Relaxed structures from a DFT study of these cases:
- MoCl5 adsorbed on a full inhibitor layer of acetic acid (bound by AcOH + OH* → C2H3O2* + H2O; 4.5 per nm²) on hydroxylated monoclinic ZrO2(-111), with 4.5 bridging OH per nm²
- the reaction [C2H3O2]* + MoCl5 → Cl* + [C2H3O2]MoCl4* at a full inhibitor layer of acetic acid (bound by AcOH + OH* → C2H3O2* + H2O; 4.5 per nm²) on hydroxylated monoclinic ZrO2(-111), with 4.5 bridging OH per nm²
- the reaction MoCl5 → MoCl4* + Cl* at a full inhibitor layer of acetic acid (bound by AcOH + OH* → C2H3O2* + H2O; 4.5 per nm²) on hydroxylated monoclinic ZrO2(-111), with 4.5 bridging OH per nm²
- MoCl5 adsorbed on a full inhibitor layer of acetic acid (bound by AcOH + OH* → C2H3O2* + H2O; 4.5 per nm²), less one molecule per cell, on hydroxylated monoclinic ZrO2(-111), with 4.5 bridging OH per nm²
- the reaction [C2H3O2]* + MoCl5 → Cl* + [C2H3O2]MoCl4* at a full inhibitor layer of acetic acid (bound by AcOH + OH* → C2H3O2* + H2O; 4.5 per nm²), less one molecule per cell, on hydroxylated monoclinic ZrO2(-111), with 4.5 bridging OH per nm²
- the reaction O-H* + MoCl5 → O-MoCl4* + HCl at a full inhibitor layer of acetic acid (bound by AcOH + OH* → C2H3O2* + H2O; 4.5 per nm²), less one molecule per cell, on hydroxylated monoclinic ZrO2(-111), with 4.5 bridging OH per nm²
- the reaction MoCl5 → MoCl4* + Cl* at a full inhibitor layer of acetic acid (bound by AcOH + OH* → C2H3O2* + H2O; 4.5 per nm²), less one molecule per cell, on hydroxylated monoclinic ZrO2(-111), with 4.5 bridging OH per nm²

They can include metastable forms and reference structures, such as a clean host or a free molecule. Learned potentials proposed many of the starting structures, and made any amorphous part.

A slab (C12Cl5H24MoO84Zr36, net moment 1 μB), relaxed in r2SCAN+rVV10 with the first 45 atoms held:
162
Lattice="11.9703 0 0 -4.9808 11.1149 0 0 0 27.5" pbc="T T F"
H 0.136 2.003 6.001
H 6.455 5.707 6.001
H 0.808 9.414 6
H 7.439 2.711 6.131
H 1.79 6.416 6.131
H -3.862 10.115 6.135
O -0.314 2.757 6.399
O 6.005 6.461 6.4
O 0.357 10.167 6.4
O 7.946 3.331 6.665
O 2.297 7.037 6.664
O -3.355 10.739 6.665
O 10.665 0.424 7.316
O 5.014 4.129 7.315
O -0.636 7.834 7.316
O 4.149 0.677 7.63
O 8.146 0.699 7.563
Zr 9.684 2.355 7.648
O -1.501 4.382 7.631
O 2.496 4.404 7.561
Zr 4.033 6.059 7.648
O -3.155 8.109 7.562
O 4.819 8.087 7.63
Zr -1.617 9.764 7.647
Zr 3.741 2.632 8.046
Zr -1.91 6.337 8.046
Zr 4.411 10.042 8.046
Zr 6.226 0.108 8.101
Zr 0.575 3.813 8.1
Zr 6.894 7.518 8.101
O 1.751 2.014 8.175
O 8.07 5.719 8.178
O 2.42 9.424 8.178
Zr 0.501 0.4 8.405
Zr 6.821 4.106 8.405
Zr 1.17 7.811 8.405
O 5.89 2.14 8.743
O 0.24 5.845 8.743
O 6.559 9.55 8.743
O -0.659 2.231 9.026
O 5.661 5.936 9.027
O 0.01 9.641 9.027
O 8.57 3.07 9.241
O 2.919 6.775 9.241
O -2.731 10.48 9.241
O 3.797 2.998 9.981
O -1.851 6.725 9.998
O 4.455 10.413 9.977
O 6.672 0.175 10.317
O 1.026 3.888 10.313
O 7.351 7.602 10.328
O 0.25 0.313 10.543
O 6.573 4.032 10.539
O 0.907 7.724 10.544
Zr 5.553 2.037 10.842
Zr -0.102 5.742 10.879
Zr 6.209 9.446 10.866
O -1.401 4.164 11.032
O 4.257 0.465 11.103
O 4.912 7.87 11.069
Zr -0.273 2.324 11.157
Zr 8.629 3.553 11.236
Zr 6.054 6.056 11.158
Zr 0.409 9.736 11.166
Zr 2.957 7.233 11.271
Zr -2.676 10.932 11.259
O 9.742 1.735 11.396
O 4.091 5.441 11.387
O -1.546 9.138 11.411
Zr 8.444 0.144 11.58
Zr 2.774 3.896 11.56
Zr -2.84 7.568 11.617
O 1.836 1.842 11.865
O 8.131 5.592 11.874
O 2.453 9.248 11.901
O 7.307 1.996 12.061
O 1.637 5.697 12.102
O -3.998 9.399 12.091
O 4.573 2.981 12.419
O 5.18 10.337 12.414
O -1.114 6.581 12.501
O -0.172 2.8 13.164
O 6.108 6.439 13.201
O 0.423 10.133 13.221
O 8.941 3.646 13.408
O 3.271 7.283 13.467
O -2.332 10.999 13.532
O 2.468 3.777 13.634
O 8.04 0.028 13.682
O -3.094 7.538 13.755
Zr 1.54 1.757 13.947
Zr 7.834 5.468 13.977
Zr 2.177 9.089 14.026
O 0.193 0.226 14.12
Zr 7.75 2.07 14.236
O 0.854 7.537 14.342
Zr -3.789 9.508 14.329
Zr 4.562 3.372 14.362
O 6.598 3.91 14.376
O 6.335 8.851 14.445
Zr 5.15 10.722 14.439
O 5.777 1.557 14.519
Zr 2.059 5.707 14.465
Zr -1.079 6.824 14.539
O 9.769 1.612 14.646
Zr 4.46 0.104 14.684
Zr -1.321 3.539 14.734
O 0.075 5.124 14.66
Zr 4.977 7.298 14.76
O 4.154 5.293 14.894
O 3.309 1.829 15.079
O 9.577 5.329 15.09
O 3.928 9.137 15.058
O 0.607 2.67 15.731
O 6.932 6.423 15.719
Cl -1.568 9.107 15.683
O 1.246 10.082 15.733
O 2.548 6.931 16.227
O 7.919 2.337 16.373
O 1.996 4.312 16.352
O -4.106 10.033 16.401
O 5.754 10.734 16.539
C 1.326 3.31 16.63
O 9.984 3.08 16.752
O 4.955 0.267 16.902
C 7.526 6.323 16.906
O 4.628 7.185 16.918
C 0.933 10.583 16.89
C 8.944 2.481 17.125
O -0.936 6.835 17.1
C 6.84 10.374 17.076
C 3.424 6.885 17.154
O 8.49 7.041 17.151
H 6.586 4.453 17.259
C 6.963 5.302 17.832
H 2.71 9.93 17.843
H 1.854 1.783 17.969
C 1.309 2.733 17.999
C 1.668 10.135 18.091
H 8.919 0.788 18.349
H 0.277 2.523 18.283
H 6.122 5.766 18.352
H 1.196 9.202 18.424
C 8.885 1.871 18.485
C 3.038 6.469 18.526
H 7.7 5.001 18.571
H 1.979 6.242 18.588
C 6.932 10.306 18.56
H 1.773 3.403 18.716
Mo -1.641 7.047 18.666
H 3.629 5.591 18.794
Cl -1.679 9.404 18.778
H 7.016 9.253 18.852
H -4.112 10.762 18.905
H 1.568 10.855 18.899
H 7.938 2.119 18.965
H 6.063 10.755 19.032
H 9.717 2.193 19.101
Cl -1.696 4.765 19.247
H 3.294 7.254 19.239
Cl 0.14 7.205 20.121
Cl 8.418 7.216 20.112

A slab (C12H24O84Zr36), relaxed in r2SCAN+rVV10 with the first 45 atoms held:
156
Lattice="11.9703 0 0 -4.9808 11.1149 0 0 0 27.5" pbc="T T F"
H 0.136 2.003 6.001
H 6.455 5.707 6.001
H 0.808 9.414 6
H 7.439 2.711 6.131
H 1.79 6.416 6.131
H -3.862 10.115 6.135
O -0.314 2.757 6.399
O 6.005 6.461 6.4
O 0.357 10.167 6.4
O 7.946 3.331 6.665
O 2.297 7.037 6.664
O -3.355 10.739 6.665
O 10.665 0.424 7.316
O 5.014 4.129 7.315
O -0.636 7.834 7.316
O 4.149 0.677 7.63
O 8.146 0.699 7.563
Zr 9.684 2.355 7.648
O -1.501 4.382 7.631
O 2.496 4.404 7.561
Zr 4.033 6.059 7.648
O -3.155 8.109 7.562
O 4.819 8.087 7.63
Zr -1.617 9.764 7.647
Zr 3.741 2.632 8.046
Zr -1.91 6.337 8.046
Zr 4.411 10.042 8.046
Zr 6.226 0.108 8.101
Zr 0.575 3.813 8.1
Zr 6.894 7.518 8.101
O 1.751 2.014 8.175
O 8.07 5.719 8.178
O 2.42 9.424 8.178
Zr 0.501 0.4 8.405
Zr 6.821 4.106 8.405
Zr 1.17 7.811 8.405
O 5.89 2.14 8.743
O 0.24 5.845 8.743
O 6.559 9.55 8.743
O -0.659 2.231 9.026
O 5.661 5.936 9.027
O 0.01 9.641 9.027
O 8.57 3.07 9.241
O 2.919 6.775 9.241
O -2.731 10.48 9.241
O 3.801 3.005 9.987
O -1.843 6.727 9.979
O 4.462 10.431 9.983
O 6.682 0.189 10.324
O 1.03 3.896 10.316
O 7.339 7.599 10.309
O 0.243 0.321 10.542
O 6.565 4.018 10.541
O 0.916 7.726 10.545
Zr 5.554 2.031 10.852
Zr -0.09 5.744 10.859
Zr 6.208 9.456 10.876
O -1.403 4.174 11.034
O 4.249 0.465 11.061
O 4.912 7.868 11.052
Zr -0.272 2.334 11.164
Zr 8.627 3.547 11.242
Zr 6.046 6.044 11.15
Zr 0.407 9.748 11.165
Zr 2.965 7.239 11.268
Zr -2.688 10.945 11.263
O 9.748 1.74 11.423
O 4.092 5.434 11.4
O -1.544 9.147 11.419
Zr 8.449 0.149 11.598
Zr 2.778 3.88 11.575
Zr -2.874 7.59 11.552
O 8.127 5.576 11.844
O 1.815 1.861 11.862
O 2.473 9.259 11.887
O 7.308 2 12.104
O 1.642 5.696 12.117
O -3.995 9.401 12.077
O 4.557 2.93 12.447
O -1.115 6.63 12.438
O 5.175 10.313 12.443
O -0.181 2.849 13.18
O 6.115 6.464 13.181
O 0.488 10.222 13.196
O 8.959 3.674 13.441
O 3.307 7.315 13.461
O -2.344 11.033 13.468
O -3.179 7.491 13.638
O 8.08 0.051 13.707
O 2.461 3.766 13.657
Zr 7.852 5.471 13.949
O 0.209 0.208 14.037
Zr 1.529 1.741 13.955
Zr 2.232 9.131 14.004
O 0.887 7.6 14.241
Zr 7.712 2.065 14.288
O 6.573 3.901 14.306
Zr 4.558 3.314 14.396
Zr 2.054 5.725 14.418
Zr -1.112 7.06 14.382
Zr -3.629 9.441 14.383
Zr 5.238 10.758 14.465
O 6.414 8.867 14.58
O 5.778 1.493 14.712
Zr -1.31 3.652 14.717
O 0.065 5.245 14.715
Zr 5.012 7.32 14.731
Zr -0.636 11.022 14.703
O 9.765 1.649 14.779
O 4.149 5.291 14.886
O -1.527 9.069 14.956
O 3.287 1.756 15.096
O -2.378 5.496 15.081
O 3.976 9.165 15.077
O 0.599 2.711 15.741
O 6.907 6.378 15.732
O 1.215 9.982 15.768
O 2.474 6.971 16.236
O -3.721 10.541 16.314
O 7.963 2.643 16.423
O 2.005 4.344 16.364
O 8.342 7.969 16.372
C 1.373 3.31 16.607
C 7.669 6.97 16.617
O 6.03 10.811 16.571
O 10.044 3.364 16.831
O 4.577 7.165 16.922
C 0.8 10.373 16.916
C -4.771 10.668 17.017
O -0.296 10.972 16.978
C 3.358 6.947 17.146
C 8.962 2.82 17.181
H 2.096 1.74 17.783
H 2.679 9.978 17.839
C 1.492 2.639 17.934
H 7.934 5.283 17.865
C 7.671 6.336 17.972
C 1.631 10.084 18.12
H 0.504 2.329 18.275
H 6.652 6.379 18.364
H 1.29 9.136 18.544
C -4.608 10.559 18.509
H 9.18 1.273 18.579
C 8.857 2.319 18.594
H 1.859 6.597 18.643
C 2.941 6.642 18.555
H 8.366 6.839 18.639
H 1.976 3.286 18.661
H 3.361 5.669 18.818
H 7.147 9.518 18.763
H -3.587 10.777 18.812
H 7.827 2.352 18.942
H 1.494 10.861 18.869
H 11.627 0.073 19.035
H 3.361 7.378 19.241
H 9.516 2.873 19.258

A slab (C12Cl5H24MoO84Zr36, net moment 1 μB), relaxed in r2SCAN+rVV10 with the first 45 atoms held:
162
Lattice="11.9703 0 0 -4.9808 11.1149 0 0 0 27.5" pbc="T T F"
H 0.136 2.003 6.001
H 6.455 5.707 6.001
H 0.808 9.414 6
H 7.439 2.711 6.131
H 1.79 6.416 6.131
H -3.862 10.115 6.135
O -0.314 2.757 6.399
O 6.005 6.461 6.4
O 0.357 10.167 6.4
O 7.946 3.331 6.665
O 2.297 7.037 6.664
O -3.355 10.739 6.665
O 10.665 0.424 7.316
O 5.014 4.129 7.315
O -0.636 7.834 7.316
O 4.149 0.677 7.63
O 8.146 0.699 7.563
Zr 9.684 2.355 7.648
O -1.501 4.382 7.631
O 2.496 4.404 7.561
Zr 4.033 6.059 7.648
O -3.155 8.109 7.562
O 4.819 8.087 7.63
Zr -1.617 9.764 7.647
Zr 3.741 2.632 8.046
Zr -1.91 6.337 8.046
Zr 4.411 10.042 8.046
Zr 6.226 0.108 8.101
Zr 0.575 3.813 8.1
Zr 6.894 7.518 8.101
O 1.751 2.014 8.175
O 8.07 5.719 8.178
O 2.42 9.424 8.178
Zr 0.501 0.4 8.405
Zr 6.821 4.106 8.405
Zr 1.17 7.811 8.405
O 5.89 2.14 8.743
O 0.24 5.845 8.743
O 6.559 9.55 8.743
O -0.659 2.231 9.026
O 5.661 5.936 9.027
O 0.01 9.641 9.027
O 8.57 3.07 9.241
O 2.919 6.775 9.241
O -2.731 10.48 9.241
O 3.8 2.996 9.994
O -1.842 6.726 9.98
O 4.455 10.428 9.981
O 6.677 0.186 10.331
O 1.034 3.898 10.317
O 7.337 7.598 10.304
O 0.24 0.317 10.539
O 6.565 4.017 10.542
O 0.917 7.729 10.543
Zr 5.545 2.038 10.868
Zr -0.088 5.743 10.861
Zr 6.206 9.452 10.87
O -1.405 4.179 11.033
O 4.255 0.457 11.09
Zr 6.047 6.043 11.146
O 4.909 7.867 11.054
Zr -0.268 2.335 11.15
Zr 8.625 3.546 11.239
Zr 0.402 9.75 11.172
Zr 2.964 7.231 11.264
Zr -2.691 10.936 11.263
O 9.745 1.739 11.41
O 4.09 5.434 11.389
O -1.542 9.145 11.413
Zr 8.447 0.156 11.595
Zr 2.788 3.878 11.592
Zr -2.874 7.588 11.552
O 1.823 1.852 11.85
O 8.129 5.579 11.838
O 2.458 9.258 11.897
O 7.307 1.997 12.109
O 1.643 5.699 12.121
O -3.999 9.396 12.068
O -1.095 6.655 12.443
O 5.165 10.309 12.431
O 4.566 2.935 12.472
O -0.176 2.847 13.147
O 6.11 6.452 13.175
O 0.476 10.184 13.258
O 8.945 3.671 13.427
O 3.296 7.312 13.458
O -2.341 11.004 13.467
O -3.178 7.497 13.633
O 8.069 0.042 13.713
O 2.458 3.759 13.663
Zr 1.521 1.736 13.934
Zr 7.84 5.462 13.945
O 0.207 0.197 14.03
Zr 2.235 9.117 13.994
Zr 7.707 2.065 14.298
O 6.574 3.881 14.326
O 0.894 7.621 14.34
Zr 2.057 5.719 14.434
Zr -1.116 7.064 14.391
Zr -3.645 9.427 14.392
Zr 5.232 10.758 14.441
Zr 4.554 3.3 14.458
O 6.398 8.856 14.56
O 5.771 1.459 14.723
O 9.775 1.646 14.733
Zr -1.311 3.665 14.672
O 0.06 5.246 14.678
Zr 5.013 7.303 14.73
Zr -0.661 11.015 14.728
O 4.15 5.287 14.864
O -2.379 5.507 15.048
O -1.528 9.077 14.985
O 3.267 1.72 15.051
O 3.966 9.154 15.074
O 0.572 2.699 15.686
O 6.904 6.363 15.71
O 1.315 10.158 15.981
O 1.955 4.334 16.336
O 2.529 6.905 16.261
O -3.865 10.449 16.317
O 8.058 2.595 16.423
O 8.357 7.921 16.37
C 1.256 3.349 16.591
C 7.679 6.923 16.61
O 5.908 10.777 16.574
O 10.1 3.421 16.761
O 4.632 7.112 16.917
C 7.072 10.596 17.031
C 9.108 2.723 17.119
H 3.627 9.473 17.112
C 1.816 10.551 17.058
C 3.43 6.815 17.153
Cl 4.828 3.11 17.463
Cl -1.294 10.949 17.485
O 6.421 0.56 17.594
H 7.911 5.195 17.805
C 2.839 9.786 17.799
C 7.687 6.254 17.944
H 1.614 1.822 17.972
C 1.148 2.81 17.97
H 9.888 1.119 18.159
H 0.093 2.683 18.213
H 2.339 8.89 18.176
C 9.255 1.978 18.403
H 6.676 6.305 18.355
C 3.064 6.349 18.526
C 7.238 10.475 18.518
H 3.353 5.296 18.586
H 8.406 6.718 18.613
H 3.227 10.354 18.638
H 1.647 3.451 18.689
H 1.993 6.425 18.696
H 8.307 1.625 18.787
H 7.024 9.431 18.769
H -3.709 10.685 18.819
Mo 5.096 1.213 18.868
H 9.768 2.586 19.147
H 6.53 11.1 19.059
H 3.629 6.894 19.282
Cl 3.278 1.622 20.152
Cl 6.456 2.523 20.182
Cl 0.647 10.457 20.153

A slab (C10Cl5H22MoO83Zr36, net moment 1 μB), relaxed in r2SCAN+rVV10 with the first 45 atoms held:
157
Lattice="11.9703 0 0 -4.9808 11.1149 0 0 0 27.5" pbc="T T F"
H 0.136 2.003 6.001
H 6.455 5.707 6.001
H 0.808 9.414 6
H 7.439 2.711 6.131
H 1.79 6.416 6.131
H -3.862 10.115 6.135
O -0.314 2.757 6.399
O 6.005 6.461 6.4
O 0.357 10.167 6.4
O 7.946 3.331 6.665
O 2.297 7.037 6.664
O -3.355 10.739 6.665
O 10.665 0.424 7.316
O 5.014 4.129 7.315
O -0.636 7.834 7.316
O 4.149 0.677 7.63
O 8.146 0.699 7.563
Zr 9.684 2.355 7.648
O -1.501 4.382 7.631
O 2.496 4.404 7.561
Zr 4.033 6.059 7.648
O -3.155 8.109 7.562
O 4.819 8.087 7.63
Zr -1.617 9.764 7.647
Zr 3.741 2.632 8.046
Zr -1.91 6.337 8.046
Zr 4.411 10.042 8.046
Zr 6.226 0.108 8.101
Zr 0.575 3.813 8.1
Zr 6.894 7.518 8.101
O 1.751 2.014 8.175
O 8.07 5.719 8.178
O 2.42 9.424 8.178
Zr 0.501 0.4 8.405
Zr 6.821 4.106 8.405
Zr 1.17 7.811 8.405
O 5.89 2.14 8.743
O 0.24 5.845 8.743
O 6.559 9.55 8.743
O -0.659 2.231 9.026
O 5.661 5.936 9.027
O 0.01 9.641 9.027
O 8.57 3.07 9.241
O 2.919 6.775 9.241
O -2.731 10.48 9.241
O 3.8 3.002 9.985
O -1.846 6.726 9.983
O 4.46 10.425 9.988
O 6.686 0.186 10.328
O 1.026 3.898 10.313
O 7.344 7.6 10.311
O 0.243 0.32 10.538
O 6.566 4.013 10.543
O 0.916 7.726 10.547
Zr 5.559 2.03 10.851
Zr -0.093 5.746 10.867
Zr 6.203 9.453 10.873
O -1.403 4.175 11.045
O 4.256 0.461 11.055
O 4.91 7.873 11.056
Zr -0.277 2.336 11.156
Zr 6.055 6.041 11.151
Zr 0.409 9.742 11.167
Zr -2.678 10.948 11.242
Zr 8.623 3.551 11.253
Zr 2.967 7.233 11.275
O 9.741 1.743 11.416
O 4.092 5.43 11.396
O -1.546 9.143 11.419
Zr 8.453 0.15 11.607
Zr 2.777 3.884 11.569
Zr -2.871 7.571 11.566
O 1.807 1.862 11.848
O 8.132 5.573 11.855
O 2.478 9.255 11.897
O 7.307 1.994 12.112
O 1.64 5.692 12.113
O -3.991 9.407 12.069
O 4.546 2.916 12.442
O -1.117 6.632 12.452
O 5.207 10.348 12.454
O -0.199 2.805 13.182
O 6.112 6.465 13.151
O 0.477 10.196 13.202
O -2.338 11.047 13.439
O 8.95 3.664 13.461
O 3.297 7.297 13.469
O 8.078 0.039 13.712
O 2.454 3.758 13.655
O -3.194 7.485 13.674
Zr 1.533 1.757 13.938
Zr 7.829 5.477 13.998
Zr 2.234 9.113 14.014
O 0.247 0.206 14.188
Zr 7.715 2.057 14.297
O 6.557 3.876 14.297
O 0.882 7.592 14.268
Zr -3.635 9.474 14.293
Zr 4.552 3.298 14.39
Zr 2.056 5.718 14.44
Zr -1.111 7.041 14.416
O 6.421 8.836 14.517
Zr 5.229 10.734 14.488
O 5.771 1.476 14.715
Zr -1.311 3.638 14.726
O 0.071 5.211 14.678
Zr 5.04 7.306 14.738
Zr -0.634 11.018 14.7
O 9.753 1.626 14.816
O 4.143 5.256 14.9
O -1.6 9.079 14.962
O 3.273 1.738 15.103
O -2.367 5.487 15.09
O 3.976 9.155 15.089
O 0.588 2.691 15.736
O 6.779 6.31 15.677
O 1.201 9.982 15.772
O 2.48 6.938 16.25
H 6.451 5.672 16.319
O 7.946 2.738 16.406
O 1.998 4.3 16.402
O -3.868 9.927 16.422
C 1.394 3.242 16.606
O 5.984 10.67 16.597
O 10.042 3.392 16.844
O 4.582 7.143 16.929
C 0.814 10.438 16.907
O -0.308 10.991 16.965
C 7.076 10.287 17.086
C 8.922 2.929 17.193
C 3.363 6.949 17.164
Cl -0.433 7.47 17.281
H 2.149 1.564 17.612
H 2.722 10.067 17.784
C 1.583 2.465 17.869
Cl 8.481 6.739 17.891
C 1.706 10.309 18.093
H 0.611 2.152 18.252
C 8.732 2.555 18.635
H 2.135 3.036 18.611
C 2.929 6.703 18.576
C 7.183 10.204 18.584
H 6.656 0.114 18.674
H 8.959 1.488 18.72
H 2.804 5.623 18.685
H 1.316 9.507 18.724
H 1.959 7.159 18.762
H 7.699 2.708 18.942
H 6.801 9.224 18.884
H -3.751 10.282 18.906
Mo -1.654 6.692 19.104
H 6.563 10.962 19.059
H 9.414 3.102 19.281
Cl -0.271 4.949 19.287
H 3.676 7.054 19.284
Cl -1.102 8.581 20.189
Cl 9.148 5.971 20.966

A slab (C10Cl5H22MoO83Zr36, net moment 1 μB), relaxed in r2SCAN+rVV10 with the first 45 atoms held:
157
Lattice="11.9703 0 0 -4.9808 11.1149 0 0 0 27.5" pbc="T T F"
H 0.136 2.003 6.001
H 6.455 5.707 6.001
H 0.808 9.414 6
H 7.439 2.711 6.131
H 1.79 6.416 6.131
H -3.862 10.115 6.135
O -0.314 2.757 6.399
O 6.005 6.461 6.4
O 0.357 10.167 6.4
O 7.946 3.331 6.665
O 2.297 7.037 6.664
O -3.355 10.739 6.665
O 10.665 0.424 7.316
O 5.014 4.129 7.315
O -0.636 7.834 7.316
O 4.149 0.677 7.63
O 8.146 0.699 7.563
Zr 9.684 2.355 7.648
O -1.501 4.382 7.631
O 2.496 4.404 7.561
Zr 4.033 6.059 7.648
O -3.155 8.109 7.562
O 4.819 8.087 7.63
Zr -1.617 9.764 7.647
Zr 3.741 2.632 8.046
Zr -1.91 6.337 8.046
Zr 4.411 10.042 8.046
Zr 6.226 0.108 8.101
Zr 0.575 3.813 8.1
Zr 6.894 7.518 8.101
O 1.751 2.014 8.175
O 8.07 5.719 8.178
O 2.42 9.424 8.178
Zr 0.501 0.4 8.405
Zr 6.821 4.106 8.405
Zr 1.17 7.811 8.405
O 5.89 2.14 8.743
O 0.24 5.845 8.743
O 6.559 9.55 8.743
O -0.659 2.231 9.026
O 5.661 5.936 9.027
O 0.01 9.641 9.027
O 8.57 3.07 9.241
O 2.919 6.775 9.241
O -2.731 10.48 9.241
O 3.8 3 9.987
O -1.845 6.722 9.98
O 4.458 10.424 9.987
O 6.684 0.186 10.328
O 1.029 3.896 10.311
O 7.34 7.598 10.31
O 0.243 0.322 10.537
O 6.566 4.015 10.544
O 0.916 7.724 10.546
Zr 5.558 2.032 10.853
Zr -0.085 5.739 10.856
Zr 6.2 9.455 10.87
O -1.404 4.175 11.042
O 4.256 0.46 11.06
O 4.912 7.87 11.065
Zr -0.278 2.335 11.159
Zr 6.054 6.04 11.16
Zr 0.408 9.74 11.167
Zr -2.677 10.948 11.242
Zr 8.621 3.556 11.256
Zr 2.967 7.232 11.277
O 9.739 1.746 11.416
O 4.092 5.429 11.397
O -1.548 9.14 11.417
Zr 8.449 0.153 11.605
Zr 2.779 3.882 11.574
Zr -2.879 7.57 11.553
O 1.81 1.86 11.852
O 8.126 5.575 11.863
O 2.477 9.253 11.895
O 7.307 1.996 12.112
O 1.64 5.691 12.113
O -3.993 9.41 12.061
O 4.55 2.921 12.448
O -1.114 6.626 12.435
O 5.203 10.354 12.444
O -0.194 2.817 13.18
O 6.107 6.45 13.174
O 0.471 10.184 13.203
O -2.335 11.037 13.445
O 8.948 3.672 13.468
O 3.294 7.297 13.474
O 8.072 0.031 13.71
O 2.455 3.758 13.657
O -3.185 7.491 13.651
Zr 1.536 1.758 13.944
Zr 7.823 5.481 14.024
Zr 2.238 9.109 14.013
O 0.248 0.209 14.181
Zr 7.714 2.053 14.298
O 6.56 3.871 14.316
O 0.878 7.591 14.282
Zr -3.641 9.469 14.282
Zr 4.553 3.303 14.4
Zr 2.059 5.718 14.444
Zr -1.111 7.032 14.374
O 6.411 8.855 14.484
Zr 5.229 10.729 14.475
O 5.766 1.467 14.709
Zr -1.315 3.638 14.726
O 0.066 5.221 14.695
Zr -0.629 11.02 14.701
O 9.762 1.621 14.779
Zr 5.044 7.302 14.761
O 4.134 5.262 14.896
O -1.594 9.057 14.989
O 3.275 1.737 15.108
O -2.362 5.499 15.102
O 3.976 9.15 15.095
O 0.591 2.692 15.73
O 6.834 6.404 15.665
O 1.197 9.973 15.768
O 2.455 6.93 16.268
O 7.972 2.65 16.406
O 1.992 4.305 16.401
O -3.879 9.922 16.41
C 1.353 3.271 16.62
H 6.783 6.049 16.556
O 5.978 10.668 16.597
O 10.063 3.312 16.829
O 4.564 7.116 16.938
C 0.772 10.338 16.92
O -0.33 10.931 16.977
C 7.065 10.272 17.081
C 8.983 2.758 17.166
C 3.347 6.898 17.173
Cl -1.74 8.035 17.641
H 2.048 1.664 17.774
C 1.443 2.563 17.933
H 2.65 10.046 17.868
C 1.59 10.023 18.122
H 0.445 2.248 18.242
H 9.252 1.11 18.421
H 1.345 9.004 18.434
C 8.898 2.142 18.528
C 2.942 6.583 18.581
C 7.175 10.147 18.576
H 1.914 3.187 18.689
Cl 8.236 5.605 18.696
H 1.861 6.538 18.684
H 3.363 5.609 18.836
H 6.901 9.121 18.838
H 7.87 2.122 18.884
H -3.772 10.319 18.906
H 1.354 10.697 18.942
H 6.484 10.821 19.078
H 9.547 2.658 19.232
H 3.368 7.313 19.271
Mo -1.939 6.84 19.468
Cl -0.748 4.938 19.604
Cl -0.195 7.902 20.564
Cl -3.278 7.572 21.126
